Cubic RbCdIrH6 from first principles

This crystal was modelled from NaMgIrH6 (F-43m; itself a constructed crystal) by replacing Mg by Cd, then replacing Na by Rb.

Method
HSE06: hybrid DFT (our DFT code), gave the structure
r2SCAN: meta-GGA DFT (our DFT code), relaxed for itself
BLYP+D3(BJ)+SOC: plane-wave DFT (our DFT code), relaxed for itself
RPA@r2SCAN: random-phase approximation (VASP), at the HSE06 geometry

Computing times, on virtual CPUs of a shared AMD EPYC server
Method | k-points | One run
HSE06 (our DFT code) | 6×6×6 | 43 s on 2 CPUs
r2SCAN (our DFT code) | 6×6×6 | 16 s on 1 CPU
BLYP+D3(BJ)+SOC (our DFT code) | 6×6×6 | 17 s on 1 CPU
revTPSS (VASP) | 6×6×6 | not given
DSH (our DFT code) | 4×4×4 | 51 s on 1 CPU
RPA@r2SCAN (VASP) | n/a | not given
One run is the wall time to compute the 9-atom cell from scratch, at fixed geometry with those k-points, plus any analysis of its bands, orbitals and charges, which differs between methods. One run of DSH (our DFT code) leaves out the run for its permittivity. The RPA's time for a cell covers about twenty starts of its program, on the primitive cell and several k-meshes, which count as one run.

A machine-learned potential finds that this structure, once disturbed, distorts and gains at least 151 meV per atom. The RPA's numerical error is about 5 meV per atom in a crystal with a clear gap and 15 in one without, or at times three times that, so it doesn't resolve smaller differences.

Structure
{"space_group": "F-43m (No. 216)", "abc_angstrom": [7.513, 7.513, 7.513], "angles": [90, 90, 90], "sites": [["H", "24g", 0.0278, 0.25, 0.25], ["Rb", "4a", 0, 0, 0], ["Cd", "4b", 0, 0, 0.5], ["Ir", "4c", 0.25, 0.25, 0.25]]}

Stability
At 0 K, HSE06 finds it unstable, with imaginary vibration at the zone centre (down to 50i cm⁻¹).

Properties
Property | HSE06 | r2SCAN | BLYP+D3(BJ)+SOC | RPA@r2SCAN
Band gap (eV) | 3.97 | 3.09 | 2.36 | n/a
Formation energy (eV/atom) | −0.122 | −0.118 | −0.050 | −0.022
Volume per atom (Å³) | 11.78 | 11.77 | 11.55 | n/a
Harmonic-mean electron mass (m_e) | n/a | 1.036 | 1.066 | n/a
Harmonic-mean hole mass (m_e) | n/a | n/a | 5.99 | n/a
Highest TO phonon at Γ (cm⁻¹) | 2065 | 2052 | 1998 | n/a

In HSE06 the gap is nearly direct.